Relaxed structures: VSi on amorphous Al2O3

The learned potential PET-MAD made the oxide and the electrode by melting and quenching. DFT then relaxed the atoms toward forces of 0.1 eV/Å.

A periodic stack of oxide and electrode (Al58O87Si44V43), relaxed in r2SCAN:
232
Lattice="10.5 0 0 0 10.5 0 0 0 27.1365" pbc="T T T"
O 7.601 8.418 0.131
Al 9.974 3.304 0.47
O 1.896 5.887 0.531
O 7.005 5.671 0.679
Al 0.262 6.322 0.754
O 1.258 3.146 1.114
O 4.168 4.617 1.126
O 4.337 1.716 1.166
O 9.124 1.886 1.249
O 6.582 3.186 1.332
O 6.723 0.193 1.445
O 9.896 4.878 1.419
O 2.413 9.516 1.407
Al 4.939 10.413 1.518
Al 9.962 0.324 1.634
Al 7.443 1.734 1.78
Al 7.286 8.977 1.812
Al 4.911 3.187 1.932
Al 2.829 5.483 1.927
O 5.502 8.632 1.985
O 0.269 7.565 2.069
O 0.862 0.986 2.369
O 8.986 9.549 2.429
Al 6.998 5.831 2.453
Al 1.808 8.276 2.513
O 3.095 7.109 2.669
O 7.772 7.415 2.694
Al 1.377 2.801 2.862
Al 2.38 0.274 2.972
Al 9.563 4.605 3.147
O 4.161 0.006 3.18
Al 4.743 7.576 3.184
O 2.163 4.536 3.298
O 7.833 4.48 3.265
O 5.488 5.984 3.323
Al 9.397 7.792 3.282
O 7.458 1.757 3.5
O 5.287 3.328 3.64
O 2.544 1.867 3.801
O 10.377 3.186 3.793
O 9.726 6.091 3.941
O 1.541 9.403 3.904
Al 7.086 3.302 4.384
O 4.69 8.445 4.725
Al 4.811 4.602 4.795
Al 4.795 10.213 4.834
O 9.632 0.455 5.003
Al 7.875 0.858 4.976
O 9.791 8.182 5.024
Al 2.292 4.992 5.126
O 3.755 5.997 5.224
Al 0.277 9.606 5.25
O 6.4 0.083 5.307
Al 10.074 2.214 5.32
Al 2.691 2.025 5.558
O 8.338 2.544 5.598
O 3.392 3.635 5.61
O 6.354 4.367 5.636
Al 9.966 6.439 5.663
O 0.978 5.685 5.911
O 3.473 0.401 5.96
O 1.068 2.115 6.143
Al 4.509 7.336 6.097
O 6.003 6.853 6.73
O 8.725 5.812 6.762
O 0.988 9.539 6.831
Al 6.986 5.481 6.852
O 3.41 8.185 7.142
Al 2.694 9.785 7.218
Si 6.559 1.276 8.368
Si 8.611 0.178 8.83
V 8.956 5.343 8.799
V 0.341 8.933 8.81
Si 4.582 4.75 8.869
Si 6.9 3.776 8.98
Si 0.705 6.398 8.989
V 3.01 7.55 9.026
Si 8.041 8.383 9.008
Si 9.222 2.866 9.275
Si 4.691 0.059 9.355
Si 5.627 8.275 9.375
V 0.284 0.917 9.597
Si 2.393 9.934 9.754
Si 3.694 3.003 10.101
Si 2.495 5.393 10.155
Si 7.07 5.878 10.327
V 0.269 4.266 10.523
V 9.293 6.951 10.633
Si 6.895 2.054 10.67
V 6.864 10.181 10.733
V 4.666 6.412 10.902
V 1.562 7.798 10.92
Si 9.481 9.529 10.9
Si 1.648 2.211 11.061
V 5.648 4.016 11.258
V 9.29 1.4 11.404
V 8.402 3.964 11.433
V 3.931 8.872 11.417
V 4.294 1.199 11.668
Si 6.374 7.999 11.661
V 1.329 10.363 11.913
V 2.858 4.149 12.358
Si 9.924 5.575 12.511
Si 10.328 8.144 12.639
Si 3.022 6.625 12.653
V 7.416 6.154 12.788
V 6.694 1.419 13.046
Si 5.544 9.912 12.964
V 0.454 3.294 13.081
V 7.981 9.112 13.077
Si 2.522 1.801 13.212
Si 4.99 5.38 13.204
Si 6.862 3.821 13.412
Si 3.228 9.963 13.575
Si 8.849 2.366 13.663
V 10.056 10.422 13.701
V 5.015 7.669 13.834
V 4.58 3.198 13.952
V 1.864 8.061 14.014
Si 1.199 5.484 14.173
V 8.779 4.77 14.571
V 4.531 1.173 14.679
V 9.764 7.12 14.773
Si 8.072 0.369 14.895
Si 7.226 7.395 14.863
V 1.52 0.693 15.085
V 2.171 3.276 15.077
V 3.483 5.608 15.349
V 6.249 5.086 15.397
V 6.839 2.365 15.475
V 5.959 9.728 15.479
Si 0.543 8.994 15.721
Si 3.627 8.107 15.844
V 9.781 2.075 15.9
V 0.271 4.459 16.304
V 8.428 8.858 16.312
Si 3.344 0.025 16.449
V 1.425 6.695 16.42
V 3.959 2.741 16.639
Si 8.368 6.306 16.708
Si 8.329 3.832 16.826
V 5.854 7.07 16.921
V 10.303 0.162 17.17
Si 7.863 0.749 17.226
Si 1.412 2.237 17.217
Si 4.758 4.912 17.401
V 5.398 0.908 17.52
Si 10.164 7.922 17.651
Si 3.437 6.748 17.849
Si 6.225 3.084 17.897
V 2.345 4.479 17.89
Si 6.528 9.252 17.887
V 4.159 9.104 18.204
Si 10.264 5.585 18.369
Si 6.916 5.315 18.474
Si 3.144 1.09 18.571
O 2.447 4.118 19.894
O 3.93 8.678 20.086
O 7.306 5.294 20.185
Al 2.856 5.825 20.217
Al 9.078 4.61 20.517
Al 5.516 9.355 20.608
O 7.07 10.286 20.684
O 9.661 8.487 20.824
O 8.318 2.83 20.928
O 6.521 7.831 20.865
O 1.87 7.11 21.017
O 0.078 3.748 21.095
Al 1.781 3.14 21.235
O 4.329 5.803 21.22
Al 6.059 6.161 21.19
Al 8.031 8.823 21.17
O 0.764 1.448 21.318
Al 7.309 1.41 21.423
Al 0.171 7.345 21.618
Al 3.244 8.335 21.734
Al 9.758 2.198 21.85
O 9.675 5.849 21.808
O 5.85 1.79 22.214
O 4.742 9.579 22.212
O 2.867 2.038 22.32
O 8.738 0.786 22.414
O 2.091 9.482 22.436
O 1.96 4.623 22.545
Al 1.703 0.689 22.553
Al 0.181 4.699 22.814
O 7.857 8.676 22.934
O 6.452 5.981 22.96
Al 4.436 2.254 23.052
Al 3.436 5.411 23.162
O 3.443 7.265 23.185
O 4.668 3.997 23.34
O 10.183 3.039 23.379
O 0.367 7.587 23.469
Al 6.806 7.552 23.774
Al 5.281 10.104 23.809
Al 8.537 10.166 23.836
Al 6.25 4.491 23.985
Al 1.388 8.943 24
O 0.851 0.195 24.122
O 7.601 3.344 24.12
O 6.87 0.171 24.28
O 9.976 5.258 24.438
O 4.394 1.065 24.454
O 5.414 8.414 24.48
Al 9.371 3.589 24.848
Al 9.611 6.987 24.757
Al 7.328 1.737 24.92
O 9.354 8.963 24.915
O 3.342 5.683 24.966
Al 3.898 7.444 25.007
O 8.986 1.141 25.082
O 7.708 6.853 25.125
O 2.522 8.691 25.416
Al 0.158 0.86 25.674
O 5.861 4.703 25.711
O 0.312 2.745 26.002
O 6.28 2.181 26.211
O 3.528 3.141 26.166
Al 4.598 1.589 26.32
O 1.893 0.857 26.449
Al 4.164 5.009 26.387
O 8.629 3.768 26.486
O 4.847 6.9 26.508
O 10.053 7.193 26.541
Al 6.644 6.976 26.646
Al 9.209 8.779 26.637
Al 1.982 2.603 26.749
Al 2.735 9.841 26.812
Al 6.939 3.989 26.938
O 4.428 10.296 26.868
O 10.144 10.201 27.107

A periodic stack of oxide and electrode (Al58O87Si44V43), relaxed in r2SCAN:
232
Lattice="10.5 0 0 0 10.5 0 0 0 27.7444" pbc="T T T"
Al 3.011 6.098 0.11
O 6.37 3.458 0.326
O 3.684 4.28 0.354
O 9.133 4.707 0.391
O 6.437 5.945 0.44
Al 6.008 1.764 0.585
O 4.265 1.438 0.653
Al 3.021 2.694 0.709
O 1.305 6.083 0.94
O 2.012 9.941 0.913
Al 3.789 10.221 0.945
Al 7.462 4.661 1.095
Al 5.876 7.603 1.064
Al 1.294 8.07 1.087
O 9.929 8.332 1.077
O 0.076 1.53 1.255
O 4.191 6.833 1.416
Al 10.347 5.361 1.558
O 5.13 9.457 1.8
O 6.421 1.332 2.247
O 2.559 2.517 2.437
O 6.859 7.654 2.52
Al 0.727 2.349 2.571
O 9.272 6.329 2.595
O 0.401 4.112 2.66
O 7.522 4.192 2.797
O 2.073 7.843 2.759
O 8.253 9.87 2.775
Al 6.489 10.041 2.844
Al 8.98 8.175 2.863
Al 3.457 6.701 3.052
Al 6.782 2.65 3.422
O 2.905 5.088 3.516
O 10.319 9.088 3.81
Al 3.314 3.382 3.863
Al 9.315 0.256 3.978
O 0.223 1.419 3.976
Al 8.301 5.546 3.953
O 8.051 1.745 4.22
O 5.103 2.92 4.206
Al 0.988 4.87 4.236
Al 6.319 7.483 4.219
Al 1.26 8.248 4.287
O 4.46 7.293 4.449
O 6.237 9.352 4.511
O 8.252 7.495 4.563
O 9.696 4.847 4.831
O 6.604 5.725 4.759
O 1.133 6.549 4.934
O 1.796 3.374 4.954
O 2.405 8.899 5.47
Al 0.782 2.014 5.577
O 9.062 0.139 5.818
O 3.64 1.401 5.884
Al 8.215 1.834 6.016
Al 5.102 2.295 5.997
Al 3.77 7.844 6.062
Al 6.225 9.846 6.241
O 6.461 1.128 6.32
O 7.671 3.566 6.261
Al 8.514 7.575 6.32
O 1.208 0.492 6.367
Al 6.602 4.995 6.43
O 9.882 2.622 6.455
Al 9.312 4.379 6.517
Al 2.949 10.412 6.484
O 10.236 8.098 6.593
O 4.549 9.36 6.638
Al 0.874 6.671 6.723
O 5.157 3.902 6.802
O 8.182 5.921 6.859
Al 10.334 9.953 6.861
O 2.645 6.794 7.13
O 7.397 8.734 7.089
O 0.175 5.198 7.41
Si 5.436 6.789 8.444
V 5.087 4.027 8.786
Si 2.684 6.275 8.832
Si 2.597 10.091 9.148
V 7.8 8.607 9.174
Si 10.424 9.896 9.277
V 0.518 5.211 9.423
Si 8.302 0.71 9.52
Si 4.225 1.558 9.521
Si 6.826 2.566 9.481
Si 6.891 5.468 9.747
Si 10.379 7.55 9.759
Si 0.548 2.826 9.977
Si 2.832 3.682 10.084
Si 3.744 8.012 10.054
Si 6.339 10.291 10.456
V 4.453 5.557 10.555
V 6.244 7.867 10.658
Si 8.661 3.689 11.048
V 8.659 6.242 11.227
V 4.012 10.12 11.18
V 10.069 0.81 11.32
V 1.255 9.357 11.315
V 2.388 1.668 11.404
Si 2.115 5.661 11.392
Si 9.117 8.812 11.41
Si 5.803 3.751 11.569
V 7.315 1.785 11.72
V 0.2 4.21 12.125
V 0.248 7.09 12.152
Si 4.846 1.762 12.284
Si 6.193 6.049 12.416
V 3.802 7.158 12.522
V 3.418 3.838 12.634
V 5.802 10.082 12.924
Si 8.176 10.453 12.991
Si 1.429 0.394 13.29
V 9.496 2.188 13.336
V 7.652 4.227 13.348
V 7.979 7.625 13.317
Si 1.472 2.787 13.603
Si 3.602 9.411 13.621
Si 9.521 5.741 13.688
Si 1.692 8.072 13.684
V 1.571 5.466 13.891
V 10.121 9.435 13.871
V 3.615 1.353 14.312
Si 5.547 8.101 14.332
V 6.668 1.41 14.403
Si 5.293 3.489 14.614
Si 3.858 5.425 14.567
V 10.27 3.93 15.11
V 6.179 5.93 15.073
V 7.584 9.226 15.156
Si 8.949 0.907 15.343
V 0.205 7.175 15.394
V 2.796 3.385 15.525
V 3.314 7.582 15.502
V 2.047 9.722 15.542
V 0.833 1.378 15.579
V 7.803 3.228 15.69
V 4.83 10.038 15.673
V 8.32 6.313 15.809
V 9.884 9.427 16.471
Si 3.13 1.12 16.748
V 2.033 5.461 16.666
V 5.301 2.356 16.856
V 4.555 5.099 16.937
V 5.721 7.994 16.891
V 7.375 0.302 17.044
Si 0.916 3.218 17.249
Si 9.979 5.273 17.266
Si 1.489 8.006 17.298
Si 6.872 4.864 17.371
Si 8.08 8.158 17.456
V 9.698 1.551 17.858
Si 3.645 7.025 17.919
Si 1.135 10.465 17.867
Si 5.245 0.127 17.95
Si 7.487 2.616 18.095
Si 3.194 3.542 18.068
V 3.317 9.375 18.316
Si 8.974 9.877 18.826
Si 9.71 3.648 19.025
V 5.492 3.625 19.133
Si 6.697 9.233 19.14
Si 3.921 1.645 19.222
O 3.527 8.882 20.259
Al 10.335 1.077 20.451
O 9.998 4.095 20.557
Al 5.119 8.103 20.929
O 5.988 3.803 20.998
O 1.712 5.494 20.954
O 6.676 6.98 20.963
O 0.582 9.947 21.097
Al 2.206 9.264 21.32
O 4.432 6.387 21.378
O 0.885 2.045 21.605
Al 0.95 3.873 21.592
O 9.65 7.532 21.731
Al 5.945 5.465 21.805
Al 0.573 6.526 21.781
O 9.318 0.809 22.037
Al 3.171 5.401 22.048
Al 7.925 7.275 22.127
O 1.811 7.774 22.242
Al 9.626 9.434 22.173
O 6.683 1.074 22.337
O 2.646 3.721 22.283
O 5.197 9.18 22.421
Al 5.826 2.694 22.558
O 2.626 10.43 22.588
O 7.96 8.934 22.736
Al 1.039 0.749 22.927
O 0.27 5.173 22.967
Al 8.171 1.6 23.119
O 7.268 5.909 23.075
O 5.044 4.388 23.158
O 4.467 1.609 23.343
Al 6.677 10.014 23.275
O 7.465 3.186 23.447
Al 4.135 10.149 23.545
Al 3.13 2.672 23.566
O 0.118 9.795 23.661
O 3.193 6.036 23.77
Al 2.346 7.533 23.91
O 1.587 1.915 24.226
Al 7.363 4.705 24.377
O 8.044 0.526 24.507
Al 0.041 5.622 24.645
O 3.148 8.897 24.639
O 0.799 7.254 24.742
O 5.614 9.94 24.731
Al 4.324 5.031 24.802
O 3.277 3.58 25.094
O 8.882 5.185 25.201
Al 0.023 8.906 25.194
O 6.014 4.656 25.542
Al 1.729 2.961 25.702
O 0.656 4.383 25.85
O 9.158 8.204 25.936
Al 8.299 1.023 26.182
O 9.008 2.555 26.161
O 1.132 9.908 26.23
O 4.107 5.944 26.397
Al 2.709 9.093 26.357
Al 9.481 4.113 26.504
Al 5.892 9.787 26.464
O 6.669 0.824 26.985
O 4.225 9.669 27.039
O 9.33 0.024 27.217
O 1.857 2.072 27.202
Al 5.338 4.833 27.243
O 2.31 7.719 27.339
O 6.872 8.656 27.536
Al 8.776 8.833 27.485
Al 0.652 0.507 27.729

A periodic stack of oxide and electrode (Al58O87Si44V43), relaxed in r2SCAN:
232
Lattice="10.5 0 0 0 10.5 0 0 0 27.5079" pbc="T T T"
O 4.983 2.09 0.077
O 0.059 7.086 0.13
O 7.157 3.73 0.213
O 6.301 10.087 0.21
Al 6.181 8.374 0.412
Al 5.479 3.774 0.523
O 0.781 1.367 0.686
Al 1.007 3.132 0.822
O 7.883 7.863 0.836
Al 2.821 5.059 0.911
Al 6.08 1.012 1.106
O 0.819 9.296 1.18
Al 8.275 3.277 1.435
O 4.748 8.1 1.352
O 7.766 1.529 1.745
O 2.6 3.4 1.651
O 10.051 3.645 1.692
O 2.092 6.342 1.87
Al 0.683 7.557 1.869
Al 1.17 0.279 2.082
O 5.179 3.797 2.334
O 5.09 1.158 2.605
O 9.669 6.657 2.553
Al 8.058 7.458 2.64
O 7.988 4.399 2.744
O 6.474 6.585 2.718
O 2.674 0.717 2.836
Al 3.732 2.533 2.756
Al 4.952 7.483 2.938
Al 8.478 0.431 2.954
O 10.262 0.409 3.124
Al 9.823 4.899 3.123
O 7.893 9.25 3.146
Al 6.351 4.866 3.206
O 1.313 7.922 3.646
Al 4.146 10.494 3.555
O 4.083 6.123 3.678
Al 2.265 6.323 3.686
O 0.987 5.071 3.912
O 4.712 8.884 4.038
O 3.181 2.937 4.437
O 8.316 0.986 4.617
O 8.014 7.24 4.66
Al 10.295 0.475 4.935
O 9.314 4.577 4.866
O 6.517 4.873 4.964
Al 7.976 8.951 4.954
O 4.214 0.605 5.202
O 0.242 2.118 5.247
Al 0.589 8.412 5.245
O 9.599 9.401 5.367
Al 8.061 5.703 5.455
O 2.521 6.184 5.541
Al 4.254 5.857 5.563
O 1.405 10.049 5.567
Al 1.78 2.851 5.653
Al 0.874 5.58 5.719
Al 4.299 2.39 5.823
Al 5.105 8.845 5.935
O 6.729 9.781 5.936
O 10.498 6.998 6.037
Al 7.36 1.054 6.113
Al 9.634 3.335 6.15
O 5.301 7.133 6.061
O 6.075 2.275 6.19
O 4.487 4.222 6.3
Al 2.897 0.093 6.373
Al 6.271 4.044 6.64
O 0.796 4.053 6.568
O 2.779 1.861 6.751
O 8.038 4.678 6.925
O 8.679 2.022 6.954
O 3.837 9.307 7.084
V 8.835 1.685 8.884
V 8.002 5.148 8.86
Si 2.007 6.619 8.885
Si 8.447 7.508 9.059
Si 8.336 9.802 9.115
Si 5.884 4.156 9.241
Si 6.052 6.788 9.192
V 3.9 8.162 9.32
Si 0.03 0.132 9.723
Si 9.868 3.902 9.678
Si 6.648 0.921 9.823
Si 3.922 5.438 9.904
Si 4.56 10.485 9.891
V 10.361 6.326 10.129
Si 1.533 8.603 10.232
V 7.651 2.954 10.6
V 6.516 8.89 10.678
V 4.781 2.636 10.779
V 2.389 0.427 10.85
V 9.67 8.417 11.028
V 0.076 2.205 11.155
V 7.611 6.403 11.172
V 2.482 6.665 11.445
V 8.347 0.217 11.504
Si 0.935 4.674 11.593
Si 5.107 6.916 11.649
V 3.655 8.915 11.739
Si 2.413 2.666 11.756
V 8.883 4.439 12.026
Si 6.195 4.19 12.148
Si 0.224 10.464 12.051
Si 4.363 0.639 12.397
V 3.571 4.701 12.416
Si 6.493 1.736 12.525
Si 8.024 8.389 12.729
V 1.465 8.436 12.918
V 9.783 6.586 13.031
V 9.125 2.064 13.216
V 5.785 8.951 13.392
V 2.026 0.728 13.489
V 7.257 6.003 13.579
Si 1.656 6.039 13.742
V 0.954 3.554 13.811
V 4.011 6.952 13.917
Si 3.567 2.682 13.962
V 9.752 9.835 14.06
Si 7.429 0.213 14.176
Si 5.295 4.704 14.31
Si 3.503 9.338 14.347
Si 9.033 4.504 14.464
V 7.077 2.865 14.645
V 4.998 0.854 14.745
Si 0.149 1.477 14.982
Si 0.091 7.757 14.989
V 3.021 4.683 15.135
Si 6.133 7.315 15.245
V 8.165 8.461 15.222
Si 1.379 9.812 15.366
V 2.399 7.419 15.878
V 2.201 2.321 15.993
V 7.072 5.049 16.113
V 4.897 3.249 16.244
V 8.635 0.697 16.274
Si 0.917 4.803 16.282
Si 4.519 6.079 16.365
V 9.324 6.193 16.415
V 9.502 3.227 16.454
V 4.604 8.706 16.592
Si 3.956 0.641 16.965
Si 7.125 2.585 17.123
V 0.14 8.861 17.195
Si 0.34 0.888 17.333
V 6.742 7.003 17.649
Si 8.244 9.005 17.636
V 2.893 4.872 17.779
Si 2.485 9.099 17.785
Si 1.233 6.787 18.019
Si 1.206 2.905 18.106
Si 8.247 4.704 18.2
Si 3.602 2.494 18.297
Si 5.424 4.965 18.256
Si 7.472 0.699 18.529
V 3.949 7.093 18.524
Si 5.958 9.339 18.642
V 9.276 2.493 18.7
Si 9.294 7.072 18.723
V 0.1 4.763 18.954
O 3.708 7.41 20.425
O 5.599 9.702 20.391
O 9.281 2.749 20.697
O 1.319 4.764 20.713
Al 2.277 6.3 20.665
Al 7.775 3.545 20.968
O 6.257 2.477 21.056
Al 6.555 0.628 21.185
O 0.928 7.385 21.159
O 1.155 1.916 21.315
O 7.846 5.344 21.275
Al 9.159 6.637 21.279
Al 4.312 8.827 21.252
O 2.843 9.885 21.301
O 10.459 10.164 21.513
O 3.463 2.545 21.64
Al 1.275 9.033 21.579
Al 9.955 1.448 21.709
Al 1.854 3.475 21.736
O 8.367 8.07 21.817
O 8.19 0.585 21.886
Al 2.546 1.013 21.917
Al 5 3.229 22.048
O 5.165 4.995 22.18
Al 8.961 9.558 22.312
O 2.702 6.16 22.541
Al 6.869 5.215 22.729
O 5.65 0.332 22.803
O 9.935 6.122 22.89
O 4.712 8.19 22.859
O 7.534 3.571 22.955
Al 4.387 6.365 23.191
Al 1.126 6.801 23.163
O 1.292 8.568 23.306
O 10.087 2.156 23.4
O 1.96 0.648 23.559
O 1.98 3.541 23.558
O 4.96 2.927 23.851
O 6.411 6.383 23.893
O 9.48 9.787 24
Al 5.911 1.454 24.173
Al 8.648 2.849 24.16
Al 5.141 9.398 24.23
Al 1.23 2.069 24.426
Al 0.776 9.914 24.382
Al 3.477 3.73 24.573
Al 9.626 5.772 24.626
O 7.618 1.432 24.809
O 4.013 5.451 24.791
O 6.902 9.125 24.805
O 0.83 6.208 24.918
O 9.162 4.202 25.091
O 4.862 0.473 25.178
Al 7.03 7.38 25.154
Al 8.298 10.258 25.235
O 4.152 8.336 25.341
O 0.456 0.938 25.556
O 8.706 7.053 25.575
O 2.85 2.486 25.67
O 1.198 9.055 25.894
Al 4.361 6.487 26.257
Al 2.853 8.798 26.445
Al 3.853 1.205 26.455
Al 1.191 6.243 26.612
O 6.015 7.125 26.576
O 9.231 9.721 26.697
O 2.758 7.017 26.898
Al 0.575 10.39 27.025
Al 9.146 7.967 27.11
O 2.942 10.403 27.142
O 1.446 4.608 27.309
O 4.355 5.047 27.501

A periodic stack of oxide and electrode (Al58O87Si44V43), relaxed in r2SCAN:
232
Lattice="10.5 0 0 0 10.5 0 0 0 28.2186" pbc="T T T"
O 7.94 9.87 0.032
O 4.628 2.97 0.102
Al 3.799 1.394 0.262
Al 9.495 5.467 0.517
O 5.781 7.661 0.489
O 4.981 10.473 0.512
O 8.876 3.74 0.725
Al 9.801 9.776 0.729
Al 6.192 3.408 0.769
Al 2.376 5.674 0.764
Al 4.259 8.726 0.752
O 1.229 9.701 0.794
Al 6.674 0.141 0.956
O 9.916 1.012 1.038
O 7.085 1.887 0.986
O 0.65 5.287 1.115
O 8.318 6.508 1.095
O 2.949 7.259 1.257
Al 1.307 0.974 1.527
Al 8.829 2.225 1.711
Al 6.753 6.631 1.701
O 5.874 4.92 1.785
O 3.215 1.452 2.06
O 2.772 4.679 2.252
O 9.479 9.025 2.281
O 4.057 9.08 2.524
O 0.708 2.523 2.571
Al 1.017 4.266 2.632
O 6.798 9.9 2.58
Al 4.418 4.88 2.89
Al 3.156 7.634 2.958
O 1.057 0.093 3.277
O 8.209 2.204 3.31
O 7.065 7.383 3.32
O 4.438 6.521 3.493
Al 0.35 8.976 3.45
Al 8.108 8.963 3.484
Al 3.848 2.01 3.6
Al 5.285 9.748 3.595
O 1.639 7.761 3.829
O 5.255 0.978 3.957
O 4.696 3.564 4.006
O 0.101 4.693 3.996
Al 0.918 1.618 4.147
Al 7.025 1.441 4.297
Al 5.807 7.069 4.573
O 9.525 8.515 4.584
O 2.46 2.386 4.678
O 5.322 8.672 4.926
O 7.859 10.45 4.872
O 2.493 5.514 5.421
O 6.042 5.505 5.385
O 0.01 1.208 5.565
Al 1.653 7.025 5.573
O 6.676 2.511 5.669
Al 5.432 3.823 5.746
Al 10.26 4.791 5.675
Al 2.51 3.838 5.883
Al 9.088 0.277 6.089
O 0.016 6.495 6.123
Al 9.335 7.816 6.193
O 8.655 4.425 6.355
O 1.775 8.519 6.439
O 0.844 3.577 6.498
O 7.788 7.183 6.54
Al 7.276 5.572 6.686
O 4.011 3.547 6.765
Al 7.742 3.004 7.023
O 9.678 9.376 7.03
O 8.844 1.659 7.258
Al 0.181 2.099 7.317
O 6.442 4.176 7.513
Al 0.906 9.473 7.563
O 1.189 0.712 7.885
Si 5.273 8.832 8.147
Si 4.468 6.614 8.586
V 4.494 3.923 8.769
Si 2.183 6.804 8.975
Si 4.428 0.365 9.213
Si 10.346 3.824 9.485
Si 2.34 4.503 9.586
V 1.996 0.368 9.661
Si 0.869 8.512 9.949
V 3.468 8.565 10.171
Si 3.514 2.233 10.35
Si 8.139 2.921 10.276
V 8.381 5.306 10.332
Si 6.237 6.763 10.292
Si 5.964 9.385 10.347
Si 6.073 4.313 10.653
Si 0.113 1.461 10.795
V 0.735 5.925 10.777
V 6.037 1.576 10.859
V 3.959 5.922 11.041
V 9.37 9.683 11.027
Si 1.683 9.85 11.82
V 4.198 0.23 11.948
Si 7.87 7.801 11.863
V 8.416 1.165 11.956
V 10.149 3.516 12.002
Si 2.144 4.349 12.124
V 2.08 1.78 12.345
V 10.45 8.05 12.296
V 4.575 3.315 12.388
V 5.196 7.975 12.431
Si 9.158 5.763 12.481
Si 2.489 7.376 12.466
Si 6.639 10.111 12.467
V 7.474 3.623 12.605
V 6.548 5.851 12.721
V 0.064 0.591 13.343
V 3.819 5.578 13.582
Si 8.75 9.563 13.621
V 0.756 5.876 13.731
V 6.21 1.597 13.95
Si 8.794 2.245 14.015
Si 0.683 2.932 14.135
V 2.555 9.629 14.14
Si 3.808 1.389 14.196
Si 4.996 9.792 14.201
Si 2.951 3.525 14.428
V 8.617 7.223 14.442
Si 5.723 4.109 14.461
V 9.291 4.515 14.589
Si 0.44 8.248 14.701
Si 5.547 6.924 14.835
V 2.617 7.095 15.111
V 6.957 8.993 15.435
Si 0.943 0.222 15.585
Si 7.886 0.741 15.573
V 1.281 4.526 15.84
V 7.398 5.542 15.879
V 7.357 3.037 16.059
V 9.447 9.524 16.148
V 9.996 2.053 16.152
V 4.498 2.811 16.328
V 4.112 5.474 16.311
V 4.296 8.592 16.253
Si 3.105 0.289 16.433
V 5.581 0.564 16.383
V 10.211 6.62 16.407
V 1.656 8.68 16.856
Si 9.446 4.326 17.022
Si 1.786 2.567 17.141
Si 8.108 7.685 17.141
Si 1.828 6.126 17.44
V 5.852 7.006 17.558
Si 5.878 4.417 17.802
V 8.241 0.395 17.882
V 0.918 0.474 18.062
Si 6.292 9.418 18.21
V 3.707 1.723 18.343
Si 6.225 1.964 18.348
Si 3.551 7.235 18.295
V 7.967 5.6 18.428
Si 9.965 8.78 18.411
V 3.837 9.612 18.451
Si 9.57 2.456 18.606
Si 1.681 9.018 19.428
O 9.083 5.632 19.945
Si 2.483 0.616 20
Si 5.197 0.518 20.117
Al 10.088 7.029 20.5
Al 10.107 4.223 20.632
O 1.066 8.215 20.825
O 0.729 5.598 21.1
O 3.476 4.113 21.258
O 0.652 2.86 21.397
O 9.041 0.579 21.697
O 2.434 0.947 21.664
O 6.576 5.868 21.667
O 8.897 7.817 21.655
O 8.784 3.69 21.894
Al 4.941 4.982 21.881
Al 2.498 2.772 22.001
Al 9.695 2.102 22.115
Al 2.148 5.484 22.224
Al 9.093 9.5 22.324
O 3.812 6.225 22.459
Al 1.482 8.537 22.509
Al 3.932 0.295 22.612
Al 7.508 4.658 22.627
O 3.142 9.09 22.588
Al 7.362 7.292 22.664
O 5.927 3.873 22.982
O 3.889 2.038 23.247
O 2.002 3.981 23.273
O 1.533 6.95 23.277
O 0.194 9.5 23.253
Al 4.004 7.714 23.382
O 5.756 7.822 23.351
O 7.787 9.08 23.445
O 7.992 5.956 23.83
O 9.775 2.092 23.905
Al 5.361 2.592 24.126
O 4.816 10.27 24.128
Al 6.252 9.274 24.261
O 6.824 1.761 24.617
Al 2.781 3.834 24.842
O 10.382 5.072 24.858
Al 8.463 1.462 24.997
Al 10.449 3.326 25.021
Al 1.074 6.456 24.994
Al 10.437 9.388 25.011
O 10.134 7.628 25.055
O 3.586 8.044 25.064
O 2.613 5.524 25.187
O 4.444 3.523 25.415
Al 8.953 6.298 25.382
O 8.936 10.291 25.52
O 1.55 2.688 25.562
Al 4.151 9.636 25.876
O 1.286 10.087 25.975
O 9.098 2.715 26.141
O 5.911 9.073 26.058
Al 3.34 6.703 26.349
O 7.815 7.487 26.298
O 5.138 6.184 26.378
O 3.699 0.766 26.492
Al 1.999 1.187 26.453
O 1.586 7.159 26.707
Al 8.458 9.066 26.796
Al 6.158 7.476 26.908
Al 4.816 4.399 26.962
O 9.123 5.349 26.974
Al 8.326 3.814 27.231
O 6.613 4.084 27.377
O 3.423 8.742 27.4
Al 1.454 8.809 27.444
O 10.064 8.799 27.46
O 3.333 5.228 27.633
O 1.991 1.593 28.153
